Relaxed structures: C2/m TaSb2(001) on P21/c ZrO2(11-1)

5 cells of TaSb2(001) on 2 of ZrO2(11-1), with [130] along [1-10]; the film is strained by −1.8% and −3.7% in the plane and +2.0% along its normal. The learned potential PET-MAD placed the film on the substrate, for up to three pairs of terminations. DFT then relaxed up to 6 Å on each side of the interface, with the rest of the substrate held and the rest of the film rigid, and the same atoms of each slab alone.

The interface (96 O, 40 Sb, 20 Ta and 48 Zr atoms), relaxed in r2SCAN+rVV10:
204
Lattice="3.2502 6.5664 0 -10.2969 6.5664 0 0 0 46.08" pbc="T T F"
O -2.369 2.139 6.763
O -5.892 8.705 6.763
O -8.888 7.837 7.211
O -2.114 7.837 7.211
O -0.626 4.508 7.299
O -4.15 11.074 7.299
Zr -0.615 2.23 7.654
O -4.291 6.681 7.691
O 2.483 6.681 7.691
Zr -4.138 8.797 7.654
O -3.651 4.295 7.912
Zr -9.036 5.889 7.93
Zr -2.263 5.889 7.93
O -7.174 10.862 7.912
Zr -5.613 5.181 8.209
Zr 1.161 5.181 8.209
Zr -7.284 8.803 8.194
Zr -0.511 8.803 8.194
O -7.062 6.64 8.725
O -0.288 6.64 8.725
O 1.008 3.197 8.908
O -2.515 9.763 8.908
O -1.796 2.363 9.26
O -5.319 8.929 9.26
O -9.284 6.176 9.899
O -2.51 6.176 9.899
O -5.308 5.456 10.291
O 1.466 5.456 10.291
O -7.527 8.6 10.485
O -0.754 8.6 10.485
Zr -7.307 6.392 10.83
Zr -0.533 6.392 10.83
O -0.721 4.342 10.978
O -4.244 10.908 10.978
Zr 1.247 3.399 11.066
Zr -2.276 9.965 11.066
Zr -2.044 2.778 11.252
Zr -5.568 9.344 11.252
O -0.077 1.851 11.382
O -3.601 8.418 11.382
Zr -3.809 6.395 11.524
Zr 2.964 6.395 11.524
O -3.552 4.189 11.846
O -7.075 10.755 11.846
O -5.8 7.318 12.029
O 0.974 7.318 12.029
O -8.62 6.53 12.406
O -1.847 6.53 12.406
O -5.746 3.821 13.091
O 1.028 3.821 13.091
O -1.794 3.032 13.468
O -5.317 9.599 13.468
O -4.038 6.17 13.658
O 2.736 6.171 13.658
Zr -3.783 3.955 13.99
Zr -7.307 10.522 13.99
O -7.508 8.486 14.145
O -0.734 8.486 14.145
Zr -5.545 7.583 14.253
Zr 1.229 7.583 14.253
Zr -8.822 6.917 14.411
Zr -2.048 6.917 14.411
O -6.859 6.014 14.519
O -0.085 6.014 14.519
Zr -0.286 3.979 14.674
Zr -3.81 10.545 14.674
O -0.032 1.763 15.005
O -3.555 8.33 15.005
O -2.276 4.902 15.196
O -5.799 11.468 15.196
O -5.097 4.113 15.573
O 1.676 4.113 15.573
O -5.746 7.971 16.258
O 1.028 7.971 16.258
O -8.567 7.182 16.635
O -1.794 7.182 16.635
O -0.514 3.754 16.825
O -4.038 10.32 16.825
Zr -0.26 1.539 17.157
Zr -3.783 8.105 17.157
O -3.984 6.069 17.312
O 2.789 6.069 17.312
Zr -2.022 5.167 17.42
Zr -5.545 11.733 17.42
Zr -5.298 4.5 17.578
Zr 1.475 4.5 17.578
O -3.336 3.598 17.686
O -6.859 10.164 17.686
Zr -7.06 8.128 17.841
Zr -0.286 8.128 17.841
O -6.805 5.913 18.172
O -0.032 5.913 18.172
O -9.05 9.051 18.362
O -2.276 9.051 18.362
O -1.574 1.696 18.74
O -5.097 8.263 18.74
O -2.223 5.554 19.424
O -5.746 12.12 19.424
O -5.06 4.739 19.806
O 1.739 4.767 19.793
O -7.293 7.9 19.988
O -0.514 7.921 19.978
Zr -7.048 5.678 20.327
Zr -0.237 5.7 20.297
O -0.47 3.679 20.548
Zr -8.786 9.323 20.563
Zr -2.038 9.285 20.611
O -3.966 10.215 20.576
Zr -5.305 8.621 20.744
Zr -1.785 2.076 20.755
O -3.377 7.726 20.759
O 0.2 1.191 20.855
Zr -3.578 5.713 20.98
Zr -7.07 12.295 21.032
O -6.776 10.066 21.324
O -3.315 3.489 21.391
O -5.562 6.612 21.527
O 1.251 6.651 21.493
O -1.584 6.049 21.845
O -8.324 5.84 21.961
O 1.352 3.156 22.551
O -2.186 9.32 22.693
O -1.601 2.287 22.97
O -5.002 8.836 22.955
O -3.864 5.468 23.06
O -7.252 12.084 23.177
Zr -7.053 9.755 23.45
Zr -3.545 3.321 23.552
O -7.174 7.725 23.624
O 0.306 5.418 23.799
Zr -1.568 6.305 23.788
Zr -5.233 6.842 23.818
Zr -8.597 6.259 23.938
Zr 1.693 6.959 23.946
Zr -0.092 3.393 24.022
Zr -3.614 9.715 24.266
O 0.447 1.288 24.414
O -1.966 4.404 24.367
O -6.672 5.345 24.413
O -0.267 7.881 24.465
O -3.209 7.422 24.681
O -5.602 10.768 24.68
O -5.002 3.683 24.998
O -8.228 9.95 25.169
Ta -5.802 5.088 26.384
Ta 0.69 2.308 26.492
Ta -3.245 6.417 26.466
Ta 0.484 7.721 26.538
Ta -6.482 10.209 26.522
Sb -0.464 5.083 26.96
Sb 2.861 6.321 26.977
Sb -7.166 7.553 26.962
Sb -3.603 3.704 27.233
Sb -3.933 9.052 27.153
Sb -1.454 7.642 28.621
Sb -4.884 11.59 28.577
Sb -1.277 2.38 28.695
Sb -8.302 10.256 28.718
Sb -4.795 6.342 28.83
Ta -5.664 3.727 29.245
Ta 0.995 6.317 29.213
Ta -9.155 7.635 29.216
Ta -5.851 8.96 29.216
Ta -2.304 5.041 29.284
Sb -3.692 3.541 31.241
Sb -0.333 4.855 31.241
Sb 3.027 6.168 31.241
Sb -7.161 7.481 31.241
Sb -3.801 8.794 31.241
Sb 0.617 2.37 31.786
Sb -6.211 4.997 31.786
Sb -2.851 6.31 31.786
Sb 0.508 7.624 31.786
Sb -6.32 10.25 31.786
Ta -0.746 0.915 33.782
Ta -4.215 4.854 33.782
Ta -0.855 6.168 33.782
Ta -7.683 8.794 33.782
Ta -4.324 10.108 33.782
Sb -1.756 3.541 34.37
Sb 1.603 4.854 34.37
Sb -8.585 6.167 34.37
Sb -5.225 7.481 34.37
Sb -1.866 8.794 34.37
Sb 0.689 2.209 36.013
Sb -6.139 4.836 36.013
Sb -2.779 6.149 36.013
Sb 0.58 7.463 36.013
Sb -6.248 10.089 36.013
Ta -3.685 3.511 36.564
Ta -0.326 4.824 36.564
Ta 3.034 6.137 36.564
Ta -7.154 7.451 36.564
Ta -3.794 8.764 36.564
Sb -1.653 3.26 38.555
Sb 1.706 4.573 38.555
Sb -8.481 5.886 38.555
Sb -5.122 7.2 38.555
Sb -1.762 8.513 38.555
Sb -0.637 0.63 39.316
Sb -4.106 4.57 39.316
Sb -0.746 5.883 39.316
Sb -7.574 8.51 39.316
Sb -4.215 9.823 39.316

The strained slab of C2/m TaSb2(001) alone (40 Sb and 20 Ta atoms), relaxed in r2SCAN+rVV10:
60
Lattice="3.2502 6.5664 0 -10.2969 6.5664 0 0 0 25.6" pbc="T T F"
Sb -3.83 3.638 6.442
Sb -0.471 4.952 6.442
Sb 2.888 6.265 6.442
Sb -7.299 7.578 6.442
Sb -3.94 8.892 6.442
Ta 0.566 2.294 6.562
Ta -6.262 4.92 6.562
Ta -2.902 6.234 6.562
Ta 0.457 7.547 6.562
Ta -6.371 10.173 6.562
Sb -1.421 2.425 8.499
Sb -4.89 6.364 8.499
Sb -1.53 7.678 8.499
Sb -8.358 10.304 8.499
Sb -4.999 11.618 8.499
Ta -5.796 3.721 8.944
Ta -2.436 5.034 8.944
Ta 0.923 6.347 8.944
Ta -9.264 7.661 8.944
Ta -5.905 8.974 8.944
Sb -3.791 3.558 10.998
Sb -0.431 4.872 10.998
Sb 2.928 6.185 10.998
Sb -7.26 7.498 10.998
Sb -3.9 8.811 10.998
Sb 0.519 2.387 11.543
Sb -6.309 5.014 11.543
Sb -2.95 6.327 11.543
Sb 0.409 7.64 11.543
Sb -6.419 10.267 11.543
Ta -0.845 0.931 13.539
Ta -4.313 4.871 13.539
Ta -0.954 6.185 13.539
Ta -7.782 8.811 13.539
Ta -4.423 10.124 13.539
Sb -1.855 3.558 14.127
Sb 1.504 4.871 14.127
Sb -8.683 6.184 14.127
Sb -5.324 7.497 14.127
Sb -1.965 8.811 14.127
Sb 0.591 2.226 15.77
Sb -6.237 4.853 15.77
Sb -2.878 6.166 15.77
Sb 0.481 7.479 15.77
Sb -6.347 10.106 15.77
Ta -3.784 3.528 16.321
Ta -0.424 4.841 16.321
Ta 2.935 6.154 16.321
Ta -7.252 7.468 16.321
Ta -3.893 8.781 16.321
Sb -1.752 3.277 18.311
Sb 1.608 4.59 18.311
Sb -8.58 5.903 18.311
Sb -5.22 7.217 18.311
Sb -1.861 8.53 18.311
Sb -0.735 0.647 19.073
Sb -4.204 4.587 19.073
Sb -0.845 5.9 19.073
Sb -7.673 8.527 19.073
Sb -4.313 9.84 19.073

The interface (96 O, 40 Sb, 20 Ta and 48 Zr atoms), relaxed in r2SCAN+rVV10:
204
Lattice="3.2502 6.5664 0 -10.2969 6.5664 0 0 0 48" pbc="T T F"
O -2.369 2.139 6.987
O -5.892 8.705 6.987
O -8.888 7.837 7.435
O -2.114 7.837 7.435
O -0.626 4.508 7.523
O -4.15 11.074 7.523
Zr -0.615 2.23 7.878
O -4.291 6.681 7.915
O 2.483 6.681 7.915
Zr -4.138 8.797 7.878
O -3.651 4.295 8.136
O -7.174 10.862 8.136
Zr -9.036 5.889 8.154
Zr -2.263 5.889 8.154
Zr -5.613 5.181 8.433
Zr 1.161 5.181 8.433
Zr -7.284 8.803 8.418
Zr -0.511 8.803 8.418
O -7.062 6.64 8.949
O -0.288 6.64 8.949
O 1.008 3.197 9.133
O -2.515 9.763 9.133
O -1.796 2.363 9.484
O -5.319 8.929 9.484
O -9.284 6.176 10.123
O -2.51 6.176 10.123
O -5.308 5.456 10.515
O 1.466 5.456 10.515
O -7.527 8.6 10.709
O -0.754 8.6 10.709
Zr -7.307 6.392 11.054
Zr -0.533 6.392 11.054
O -0.721 4.342 11.203
O -4.244 10.908 11.203
Zr 1.247 3.399 11.29
Zr -2.276 9.965 11.29
Zr -2.044 2.778 11.477
Zr -5.568 9.344 11.477
O -0.077 1.851 11.606
O -3.601 8.418 11.606
Zr -3.809 6.395 11.748
Zr 2.964 6.395 11.748
O -3.552 4.189 12.07
O -7.075 10.755 12.07
O -5.8 7.318 12.253
O 0.974 7.318 12.253
O -8.62 6.53 12.63
O -1.847 6.53 12.63
O -5.746 3.821 13.315
O 1.028 3.821 13.315
O -1.794 3.032 13.692
O -5.317 9.599 13.692
O -4.038 6.17 13.882
O 2.736 6.171 13.882
Zr -3.783 3.955 14.214
Zr -7.307 10.522 14.214
O -7.508 8.486 14.369
O -0.734 8.486 14.369
Zr -5.545 7.583 14.477
Zr 1.229 7.583 14.477
Zr -8.822 6.917 14.635
Zr -2.048 6.917 14.635
O -6.859 6.014 14.743
O -0.085 6.014 14.743
Zr -0.286 3.979 14.898
Zr -3.81 10.545 14.898
O -0.032 1.763 15.23
O -3.555 8.33 15.23
O -2.276 4.902 15.42
O -5.799 11.468 15.42
O -5.097 4.113 15.797
O 1.676 4.113 15.797
O -5.746 7.971 16.482
O 1.028 7.971 16.482
O -8.567 7.182 16.859
O -1.794 7.182 16.859
O -0.514 3.754 17.049
O -4.038 10.32 17.049
Zr -0.26 1.539 17.38
Zr -3.783 8.105 17.38
O -3.984 6.069 17.536
O 2.789 6.069 17.536
Zr -2.022 5.167 17.644
Zr -5.545 11.733 17.644
Zr -5.298 4.5 17.802
Zr 1.475 4.5 17.802
O -3.336 3.598 17.91
O -6.859 10.164 17.91
Zr -7.06 8.128 18.065
Zr -0.286 8.128 18.065
O -6.805 5.913 18.396
O -0.032 5.913 18.396
O -9.05 9.051 18.587
O -2.276 9.051 18.587
O -1.574 1.696 18.964
O -5.097 8.263 18.964
O -2.223 5.554 19.648
O -5.746 12.12 19.648
O -5.053 4.77 20.034
O 1.725 4.763 20.023
O -7.289 7.899 20.212
O -0.519 7.903 20.214
Zr -7.037 5.693 20.535
Zr -0.263 5.689 20.541
O -0.468 3.656 20.697
O -3.991 10.232 20.713
Zr -8.808 9.31 20.814
Zr -2.03 9.311 20.83
Zr -1.788 2.095 20.974
Zr -5.308 8.669 20.97
O 0.177 1.179 21.064
O -3.348 7.747 21.071
Zr -3.528 5.699 21.226
Zr -7.072 12.269 21.225
O -3.309 3.479 21.583
O -6.831 10.044 21.574
O -5.524 6.641 21.772
O 1.246 6.628 21.756
O -8.357 5.914 22.117
O -1.564 5.882 22.122
O 1.28 3.16 22.828
O -2.244 9.665 22.85
O -1.546 2.313 23.143
O -5.077 8.92 23.158
O -3.79 5.422 23.332
O -7.315 11.977 23.342
Zr -3.523 3.244 23.783
Zr -7.04 9.826 23.774
Zr -5.214 6.88 23.883
Zr 1.556 6.88 23.913
O -7.145 7.784 24.036
O -0.431 7.781 24.037
Zr -8.56 6.196 24.094
Zr -1.816 6.2 24.127
O -6.572 5.33 24.183
O 0.268 5.32 24.272
Zr -0.021 3.266 24.377
Zr -3.547 9.829 24.41
O 0.256 1.055 24.494
O -3.341 7.62 24.578
O -1.965 4.192 24.747
O -5.513 10.81 24.814
O -4.905 3.545 25.424
O -8.455 9.765 25.438
Sb -5.109 5.151 26.823
Sb -1.551 1.196 26.867
Sb -8.267 8.279 26.933
Sb -1.355 6.252 27.076
Sb -4.74 9.243 27.304
Ta -0.029 2.117 28.944
Ta -6.846 4.708 28.963
Ta -3.417 6.133 28.974
Ta -6.934 9.975 28.974
Ta -0.082 7.432 29.093
Sb 0.922 4.767 29.442
Sb -2.447 3.5 29.522
Sb -9.28 6.055 29.463
Sb -5.944 7.349 29.477
Sb -2.526 8.729 29.591
Sb -4.903 4.786 31.129
Sb -8.371 8.705 31.121
Sb -5.021 10.012 31.148
Sb -1.537 6.096 31.168
Sb 1.855 7.414 31.167
Ta -0.5 3.484 31.695
Ta -7.361 6.071 31.723
Ta -3.985 7.41 31.697
Ta -7.455 11.343 31.713
Ta -0.603 8.746 31.753
Sb -2.513 3.631 33.719
Sb 0.846 4.944 33.719
Sb -9.341 6.258 33.719
Sb -5.982 7.571 33.719
Sb -2.622 8.884 33.719
Sb 0.006 2.176 34.264
Sb -6.823 4.802 34.264
Sb -3.463 6.115 34.264
Sb -0.104 7.429 34.264
Sb -6.932 10.055 34.264
Ta -1.998 2.333 36.251
Ta 1.361 3.647 36.251
Ta -5.467 6.273 36.251
Ta -2.107 7.586 36.251
Ta -5.576 11.526 36.251
Sb -4.455 3.674 36.811
Sb -1.096 4.987 36.811
Sb 2.264 6.3 36.811
Sb -7.924 7.613 36.811
Sb -4.564 8.927 36.811
Sb -0.06 2.326 38.526
Sb -6.888 4.953 38.526
Sb -3.529 6.266 38.526
Sb -0.169 7.579 38.526
Sb -6.997 10.206 38.526
Ta -2.523 3.683 38.986
Ta 0.836 4.996 38.986
Ta -9.351 6.309 38.986
Ta -5.992 7.622 38.986
Ta -2.632 8.936 38.986
Sb -4.349 3.384 41.061
Sb -0.989 4.697 41.061
Sb 2.37 6.01 41.061
Sb -7.818 7.324 41.061
Sb -4.458 8.637 41.061

The strained slab of C2/m TaSb2(001) alone (40 Sb and 20 Ta atoms), relaxed in r2SCAN+rVV10:
60
Lattice="3.2502 6.5664 0 -10.2969 6.5664 0 0 0 28" pbc="T T F"
Sb -1.804 6.804 6.99
Sb -8.714 9.543 7.035
Sb -4.767 4.192 7.113
Sb 2.058 6.751 7.184
Sb -4.703 9.331 7.195
Ta -0.034 1.952 9.011
Ta -6.771 4.575 9.013
Ta -3.516 5.897 8.978
Ta -0.004 7.267 9.012
Ta -6.792 9.877 9.013
Sb -2.414 3.334 9.533
Sb 0.935 4.657 9.45
Sb -9.199 5.947 9.49
Sb -5.903 7.237 9.517
Sb -2.528 8.581 9.475
Sb -1.499 5.941 11.135
Sb -8.337 8.574 11.136
Sb -4.878 4.606 11.183
Sb 1.868 7.248 11.213
Sb -4.932 9.879 11.198
Ta -0.476 3.312 11.711
Ta -7.308 5.959 11.74
Ta -3.957 7.227 11.687
Ta -0.572 8.568 11.709
Ta -7.391 11.189 11.659
Sb -2.474 3.467 13.712
Sb 0.885 4.78 13.712
Sb -9.303 6.093 13.712
Sb -5.943 7.407 13.712
Sb -2.584 8.72 13.712
Sb 0.044 2.011 14.257
Sb -6.784 4.638 14.257
Sb -3.425 5.951 14.257
Sb -0.065 7.264 14.257
Sb -6.893 9.891 14.257
Ta -1.96 2.169 16.245
Ta 1.4 3.482 16.245
Ta -5.428 6.109 16.245
Ta -2.069 7.422 16.245
Ta -5.538 11.362 16.245
Sb -4.417 3.509 16.805
Sb -1.057 4.823 16.805
Sb 2.302 6.136 16.805
Sb -7.886 7.449 16.805
Sb -4.526 8.762 16.805
Sb -0.021 2.162 18.52
Sb -6.849 4.788 18.52
Sb -3.49 6.102 18.52
Sb -0.131 7.415 18.52
Sb -6.959 10.042 18.52
Ta -2.484 3.518 18.98
Ta 0.875 4.832 18.98
Ta -9.313 6.145 18.98
Ta -5.953 7.458 18.98
Ta -2.594 8.772 18.98
Sb -4.31 3.22 21.054
Sb -0.951 4.533 21.054
Sb 2.408 5.846 21.054
Sb -7.779 7.16 21.054
Sb -4.42 8.473 21.054

The interface (96 O, 40 Sb, 20 Ta and 48 Zr atoms), relaxed in r2SCAN+rVV10:
204
Lattice="3.2502 6.5664 0 -10.2969 6.5664 0 0 0 46.08" pbc="T T F"
O -2.369 2.139 6.663
O -5.892 8.705 6.663
O -8.888 7.837 7.111
O -2.114 7.837 7.111
O -0.626 4.508 7.199
O -4.15 11.074 7.199
Zr -0.615 2.23 7.554
O -4.291 6.681 7.591
O 2.483 6.681 7.591
Zr -4.138 8.797 7.554
O -3.651 4.295 7.812
Zr -9.036 5.889 7.83
Zr -2.263 5.889 7.83
O -7.174 10.862 7.812
Zr -5.613 5.181 8.109
Zr 1.161 5.181 8.109
Zr -7.284 8.803 8.094
Zr -0.511 8.803 8.094
O -7.062 6.64 8.625
O -0.288 6.64 8.625
O 1.008 3.197 8.808
O -2.515 9.763 8.808
O -1.796 2.363 9.16
O -5.319 8.929 9.16
O -9.284 6.176 9.799
O -2.51 6.176 9.799
O -5.308 5.456 10.191
O 1.466 5.456 10.191
O -7.527 8.6 10.385
O -0.754 8.6 10.385
Zr -7.307 6.392 10.73
Zr -0.533 6.392 10.73
O -0.721 4.342 10.879
O -4.244 10.908 10.879
Zr 1.247 3.399 10.966
Zr -2.276 9.965 10.966
Zr -2.044 2.778 11.153
Zr -5.568 9.344 11.153
O -0.077 1.851 11.282
O -3.601 8.418 11.282
Zr -3.809 6.395 11.424
Zr 2.964 6.395 11.424
O -3.552 4.189 11.746
O -7.075 10.755 11.746
O -5.8 7.318 11.929
O 0.974 7.318 11.929
O -8.62 6.53 12.306
O -1.847 6.53 12.306
O -5.746 3.821 12.991
O 1.028 3.821 12.991
O -1.794 3.032 13.368
O -5.317 9.599 13.368
O -4.038 6.17 13.559
O 2.736 6.171 13.559
Zr -3.783 3.955 13.89
Zr -7.307 10.522 13.89
O -7.508 8.486 14.045
O -0.734 8.486 14.045
Zr -5.545 7.583 14.153
Zr 1.229 7.583 14.153
Zr -8.822 6.917 14.311
Zr -2.048 6.917 14.311
O -6.859 6.014 14.419
O -0.085 6.014 14.419
Zr -0.286 3.979 14.574
Zr -3.81 10.545 14.574
O -0.032 1.763 14.906
O -3.555 8.33 14.906
O -2.276 4.902 15.096
O -5.799 11.468 15.096
O -5.097 4.113 15.473
O 1.676 4.113 15.473
O -5.746 7.971 16.158
O 1.028 7.971 16.158
O -8.567 7.182 16.535
O -1.794 7.182 16.535
O -0.514 3.754 16.725
O -4.038 10.32 16.725
Zr -0.26 1.539 17.057
Zr -3.783 8.105 17.057
O -3.984 6.069 17.212
O 2.789 6.069 17.212
Zr -2.022 5.167 17.32
Zr -5.545 11.733 17.32
Zr -5.298 4.5 17.478
Zr 1.475 4.5 17.478
O -3.336 3.598 17.586
O -6.859 10.164 17.586
Zr -7.06 8.128 17.741
Zr -0.286 8.128 17.741
O -6.805 5.913 18.072
O -0.032 5.913 18.072
O -9.05 9.051 18.262
O -2.276 9.051 18.262
O -1.574 1.696 18.64
O -5.097 8.263 18.64
O -2.223 5.554 19.325
O -5.746 12.12 19.325
O -5.048 4.781 19.694
O 1.715 4.787 19.71
O -7.292 7.912 19.892
O -0.516 7.902 19.887
Zr -7.032 5.696 20.204
Zr -0.271 5.707 20.228
O -4.003 10.24 20.344
O -0.464 3.67 20.372
Zr -8.817 9.331 20.508
Zr -2.024 9.318 20.469
Zr -5.304 8.675 20.639
O 0.178 1.199 20.748
Zr -1.79 2.12 20.662
O -3.342 7.751 20.745
Zr -3.525 5.699 20.909
Zr -7.071 12.295 20.891
O -3.297 3.495 21.231
O -6.843 10.067 21.23
O -5.527 6.629 21.443
O 1.244 6.658 21.453
O -1.556 5.885 21.83
O -8.342 5.958 21.797
O -2.266 9.775 22.433
O 1.263 3.165 22.553
O -5.097 8.895 22.782
O -1.502 2.361 22.852
O -3.772 5.457 23.017
O -7.319 12.033 22.989
Zr -7.018 9.836 23.39
Zr -3.548 3.288 23.478
Zr -5.221 6.897 23.543
Zr 1.563 6.916 23.572
O -0.414 7.788 23.602
Zr -8.563 6.238 23.766
Zr -1.807 6.251 23.843
O -7.15 7.817 23.83
O -6.566 5.391 23.944
Zr -3.467 9.868 24.039
O 0.274 5.389 24.087
Zr -0.029 3.301 24.153
O 0.222 1.058 24.322
O -3.387 7.662 24.287
O -5.515 10.82 24.356
O -1.957 4.263 24.467
O -4.928 3.354 24.922
O -8.333 9.947 25.116
Sb -1.838 1.584 26.743
Sb -4.703 5.756 26.796
Sb -1.163 6.72 27.03
Sb -7.59 9.692 26.985
Sb -4.819 10.714 27.097
Sb -0.297 4.101 27.571
Sb -7.19 6.877 27.62
Sb -7.297 12.463 27.744
Sb -3.796 3.246 27.82
Sb -3.773 8.198 27.79
Ta -1.716 2.786 29.624
Ta 1.681 4.129 29.569
Ta -1.754 8.031 29.631
Ta -5.189 6.72 29.663
Ta -5.256 11.973 29.66
Sb -6.062 4.086 30.236
Sb -2.702 5.407 30.222
Sb 0.672 6.715 30.216
Sb -9.523 8.059 30.187
Sb -6.188 9.342 30.215
Sb -3.606 2.769 31.836
Sb -0.245 4.08 31.797
Sb -7.091 6.707 31.841
Sb -3.712 8.018 31.819
Sb -7.199 11.96 31.825
Ta -1.16 1.455 32.4
Ta -4.629 5.395 32.4
Ta -1.269 6.708 32.4
Ta -8.098 9.334 32.4
Ta -4.738 10.648 32.4
Sb -5.994 3.94 34.395
Sb -2.635 5.253 34.395
Sb 0.725 6.566 34.395
Sb -9.463 7.879 34.395
Sb -6.103 9.193 34.395
Sb -1.684 2.769 34.939
Sb 1.675 4.082 34.939
Sb -5.153 6.708 34.939
Sb -1.794 8.022 34.939
Sb -5.262 11.962 34.939
Ta 0.318 2.61 36.963
Ta -6.51 5.236 36.963
Ta -3.151 6.55 36.963
Ta 0.208 7.863 36.963
Ta -6.62 10.49 36.963
Sb -4.047 3.884 37.413
Sb -0.687 5.197 37.413
Sb 2.672 6.51 37.413
Sb -7.516 7.823 37.413
Sb -4.156 9.137 37.413
Sb -1.617 2.611 39.41
Ta -6.007 3.947 39.389
Sb 1.742 3.925 39.41
Ta -2.648 5.261 39.389
Sb -5.086 6.551 39.41
Ta 0.712 6.574 39.389
Ta -9.476 7.887 39.389
Sb -1.727 7.865 39.41
Ta -6.117 9.2 39.389
Sb -5.196 11.804 39.41

The strained slab of C2/m TaSb2(001) alone (40 Sb and 20 Ta atoms), relaxed in r2SCAN+rVV10:
60
Lattice="3.2502 6.5664 0 -10.2969 6.5664 0 0 0 25.6" pbc="T T F"
Sb -1.229 1.972 6.531
Sb -4.694 5.913 6.531
Sb -1.337 7.223 6.533
Sb -8.162 9.852 6.533
Sb -4.809 11.163 6.532
Sb -3.671 3.277 7.389
Sb -0.311 4.589 7.388
Sb -7.139 7.215 7.388
Sb -3.781 8.531 7.389
Sb -7.25 12.472 7.389
Ta -1.624 2.978 9.298
Ta 1.736 4.292 9.298
Ta -8.452 5.605 9.298
Ta -5.092 6.918 9.298
Ta -1.733 8.231 9.298
Sb -5.999 4.29 9.865
Sb -2.64 5.604 9.865
Sb 0.719 6.917 9.865
Sb -9.468 8.23 9.865
Sb -6.109 9.543 9.865
Sb -3.547 2.954 11.488
Sb -0.187 4.268 11.488
Sb -7.016 6.894 11.488
Sb -3.656 8.207 11.489
Sb -7.125 12.147 11.489
Ta -1.096 1.642 12.057
Ta -4.565 5.582 12.057
Ta -1.205 6.895 12.057
Ta -8.034 9.522 12.057
Ta -4.674 10.835 12.057
Sb -5.93 4.127 14.051
Sb -2.571 5.44 14.051
Sb 0.789 6.754 14.051
Sb -9.399 8.067 14.051
Sb -6.039 9.38 14.051
Sb -1.621 2.956 14.596
Sb 1.739 4.269 14.596
Sb -8.449 5.583 14.596
Sb -5.089 6.896 14.596
Sb -1.73 8.209 14.596
Ta 0.382 2.797 16.62
Ta -6.446 5.424 16.62
Ta -3.087 6.737 16.62
Ta 0.272 8.05 16.62
Ta -6.556 10.677 16.62
Sb -3.983 4.071 17.07
Sb -0.623 5.384 17.07
Sb 2.736 6.698 17.07
Sb -7.452 8.011 17.07
Sb -4.092 9.324 17.07
Ta -5.943 4.135 19.046
Ta -2.584 5.448 19.046
Ta 0.776 6.761 19.046
Ta -9.412 8.074 19.046
Ta -6.053 9.388 19.046
Sb -1.554 2.799 19.067
Sb 1.806 4.112 19.067
Sb -8.382 5.425 19.067
Sb -5.022 6.739 19.067
Sb -1.663 8.052 19.067
